Relaxed point defects in ErTaO4 (C2/c)

Each is one defect in a periodic cell, named by the atoms that it adds and removes. Nearby atoms may have rearranged, and its site needn't be the most stable one. Unless it was free, the lattice is the bulk crystal's, which may come from another functional.

One O vacancy (Er12O47Ta12), relaxed in r2SCAN:
71
Lattice="-6.5997 0 7.612 3.8135 -5.4293 7.6108 1.0273 0 22.8335" pbc="T T T"
O -2.474 -0.34 4.899
O -0.895 -2.295 6.316
Er 1.17 -1.433 6.666
Ta -2.294 -1.118 6.663
O 0.924 -3.142 8.234
O -2.138 -0.336 8.433
O -5.782 -0.349 8.7
O -4.197 -2.286 10.122
Er -2.134 -1.417 10.474
Ta -5.602 -1.116 10.475
O 2.996 -5.095 10.61
O -0.071 -2.292 10.822
O -2.392 -3.152 12.018
O -5.43 -0.341 12.243
Ta 3.157 -4.308 12.374
Er -0.323 -3.997 12.385
O -2.114 -0.304 12.487
O 1.748 -3.142 12.724
O -0.56 -2.279 13.967
O 3.331 -5.092 14.142
Er 1.498 -1.427 14.28
Ta -1.984 -1.104 14.274
O -0.317 -5.088 14.409
O -3.371 -2.27 14.675
O 1.267 -3.135 15.847
Ta -0.14 -4.305 16.173
Er -3.612 -4.007 16.18
O -5.418 -0.35 16.309
O -1.545 -3.127 16.521
O -3.868 -2.311 17.767
O 0.021 -5.086 17.941
Er -1.804 -1.443 18.08
Ta -5.268 -1.127 18.082
O 3.348 -5.095 18.21
O 0.275 -2.294 18.422
O -2.034 -3.136 19.644
O -5.077 -0.339 19.844
Ta 3.487 -4.321 19.991
Er 0.041 -4.004 19.976
O -1.777 -0.353 20.115
O 2.104 -3.119 20.327
O -0.211 -2.303 21.571
O 3.648 -5.086 21.776
Er 1.855 -1.427 21.886
Ta -1.62 -1.124 21.891
O 0.06 -5.103 21.995
O -3.026 -2.294 22.229
O 1.643 -3.21 23.437
O -1.453 -0.346 23.661
Ta 0.208 -4.333 23.766
Er -3.264 -4.01 23.794
O -5.065 -0.333 23.921
O -1.21 -3.157 24.151
O -3.516 -2.297 25.356
O 0.448 -5.118 25.522
Er -1.447 -1.437 25.698
Ta -4.919 -1.125 25.688
O 3.647 -5.104 25.791
O 0.625 -2.299 26.03
O -1.697 -3.151 27.257
O -4.771 -0.343 27.457
Ta 3.836 -4.334 27.577
Er 0.376 -4.012 27.585
O 2.448 -3.146 27.939
O 4.009 -5.088 29.36
O 0.388 -5.089 29.627
O -2.675 -2.286 29.84
Ta 0.554 -4.323 31.405
Er -2.884 -3.993 31.392
O -0.84 -3.13 31.74
O 0.714 -5.093 33.18
